Relaxed structures: Ag(111) on SiO2(001) (α-cristobalite structure)

The metal film is strained to fit the substrate, and the learned potential PET-MAD placed it. DFT then relaxed the substrate's upper half and the film's two nearest planes, with the rest of the film rigid.

The substrate's slab alone (48 O and 24 Si atoms), relaxed in r2SCAN+rVV10:
72
Lattice="4.8969 0 0 0 14.6908 0 0 0 32.6132" pbc="T T F"
O 1.147 1.602 5.5
O 1.147 6.499 5.5
O 1.147 11.396 5.5
Si 1.541 2.886 6.191
Si 1.541 7.783 6.191
Si 1.541 12.68 6.191
O 3.012 3.51 6.319
O 3.012 8.407 6.319
O 3.012 13.304 6.319
O 0.602 3.777 7.143
O 0.602 8.673 7.143
O 0.602 13.57 7.143
Si 3.949 3.969 7.555
Si 3.949 8.866 7.555
Si 3.949 13.763 7.555
O 3.718 0.605 7.981
O 3.718 5.502 7.981
O 3.718 10.399 7.981
O 3.603 3.058 8.854
O 3.603 7.955 8.854
O 3.603 12.852 8.854
Si 3.369 1.516 9.265
Si 3.369 6.412 9.265
Si 3.369 11.309 9.265
O 1.819 1.313 9.672
O 1.819 6.21 9.672
O 1.819 11.107 9.672
O 4.269 1.137 10.552
O 4.269 6.034 10.552
O 4.269 10.931 10.552
Si 0.919 0.921 10.955
Si 0.919 5.818 10.955
Si 0.919 10.715 10.955
O 1.147 4.272 11.357
O 1.147 9.169 11.357
O 1.147 14.066 11.357
O 1.289 1.824 12.242
O 1.289 6.721 12.242
O 1.289 11.618 12.242
Si 1.523 3.37 12.642
Si 1.525 8.266 12.642
Si 1.523 13.164 12.642
O 3.07 3.583 13.048
O 3.072 8.479 13.046
O 3.07 13.377 13.048
O 0.624 3.762 13.925
O 0.625 8.659 13.925
O 0.624 13.556 13.925
Si 3.97 3.962 14.334
Si 3.972 8.859 14.332
Si 3.971 13.755 14.334
O 3.738 0.607 14.748
O 3.736 5.505 14.746
O 3.738 10.402 14.743
O 3.623 3.051 15.617
O 3.624 7.949 15.616
O 3.624 12.844 15.618
Si 3.395 1.518 16.047
Si 3.393 6.416 16.045
Si 3.393 11.31 16.044
O 1.849 1.322 16.465
O 1.845 6.225 16.459
O 1.845 11.115 16.457
O 4.335 1.06 17.28
O 4.33 5.956 17.28
O 4.33 10.847 17.278
Si 0.901 0.413 17.383
Si 0.9 5.319 17.388
Si 0.9 10.207 17.384
O 1.284 4.013 18.046
O 1.28 8.899 18.04
O 1.274 13.79 18.027

The substrate's slab alone (48 O and 24 Si atoms), relaxed in r2SCAN+rVV10:
72
Lattice="4.8969 0 0 0 14.6908 0 0 0 32.6132" pbc="T T F"
O 1.147 1.602 5.5
O 1.147 6.499 5.5
O 1.147 11.396 5.5
Si 1.541 2.886 6.191
Si 1.541 7.783 6.191
Si 1.541 12.68 6.191
O 3.012 3.51 6.319
O 3.012 8.407 6.319
O 3.012 13.304 6.319
O 0.602 3.777 7.143
O 0.602 8.673 7.143
O 0.602 13.57 7.143
Si 3.949 3.969 7.555
Si 3.949 8.866 7.555
Si 3.949 13.763 7.555
O 3.718 0.605 7.981
O 3.718 5.502 7.981
O 3.718 10.399 7.981
O 3.603 3.058 8.854
O 3.603 7.955 8.854
O 3.603 12.852 8.854
Si 3.369 1.516 9.265
Si 3.369 6.412 9.265
Si 3.369 11.309 9.265
O 1.819 1.313 9.672
O 1.819 6.21 9.672
O 1.819 11.107 9.672
O 4.269 1.137 10.552
O 4.269 6.034 10.552
O 4.269 10.931 10.552
Si 0.919 0.921 10.955
Si 0.919 5.818 10.955
Si 0.919 10.715 10.955
O 1.147 4.272 11.357
O 1.147 9.169 11.357
O 1.147 14.066 11.357
O 1.301 1.824 12.239
O 1.301 6.721 12.239
O 1.301 11.618 12.239
Si 1.528 3.37 12.64
Si 1.528 8.267 12.64
Si 1.528 13.164 12.64
O 3.076 3.586 13.044
O 3.076 8.483 13.044
O 3.076 13.38 13.044
O 0.629 3.761 13.924
O 0.629 8.658 13.924
O 0.629 13.555 13.924
Si 3.975 3.964 14.33
Si 3.975 8.861 14.33
Si 3.975 13.758 14.33
O 3.74 0.611 14.741
O 3.74 5.508 14.741
O 3.74 10.404 14.741
O 3.627 3.055 15.615
O 3.627 7.952 15.615
O 3.627 12.848 15.615
Si 3.396 1.52 16.041
Si 3.396 6.417 16.041
Si 3.396 11.314 16.041
O 1.848 1.327 16.454
O 1.848 6.224 16.454
O 1.848 11.121 16.454
O 4.334 1.06 17.274
O 4.334 5.957 17.274
O 4.334 10.854 17.274
Si 0.907 0.433 17.401
Si 0.907 5.33 17.401
Si 0.907 10.227 17.401
O 1.299 4.039 18.086
O 1.299 8.936 18.086
O 1.299 13.833 18.086

The strained film alone (40 Ag atoms), relaxed in r2SCAN+rVV10:
40
Lattice="4.8969 0 0 0 14.6908 0 0 0 32.6132" pbc="T T F"
Ag 2.463 1.305 20.044
Ag 0.014 2.774 20.044
Ag 2.463 4.243 20.044
Ag 0.014 5.713 20.044
Ag 2.463 7.182 20.044
Ag 0.014 8.651 20.044
Ag 2.463 10.12 20.044
Ag 0.014 11.589 20.044
Ag 2.463 13.058 20.044
Ag 0.014 14.527 20.044
Ag 4.137 1.305 22.393
Ag 1.689 2.774 22.393
Ag 4.137 4.243 22.393
Ag 1.689 5.712 22.393
Ag 4.137 7.181 22.393
Ag 1.689 8.651 22.393
Ag 4.137 10.12 22.393
Ag 1.689 11.589 22.393
Ag 4.137 13.058 22.393
Ag 1.689 14.527 22.393
Ag 0.923 1.306 24.738
Ag 3.371 2.775 24.738
Ag 0.923 4.244 24.738
Ag 3.371 5.714 24.738
Ag 0.923 7.183 24.738
Ag 3.371 8.652 24.738
Ag 0.923 10.121 24.738
Ag 3.371 11.59 24.738
Ag 0.923 13.059 24.738
Ag 3.371 14.528 24.738
Ag 2.555 1.306 27.091
Ag 0.107 2.775 27.091
Ag 2.555 4.244 27.091
Ag 0.107 5.713 27.091
Ag 2.555 7.183 27.091
Ag 0.107 8.652 27.091
Ag 2.555 10.121 27.091
Ag 0.107 11.59 27.091
Ag 2.555 13.059 27.091
Ag 0.107 14.528 27.091
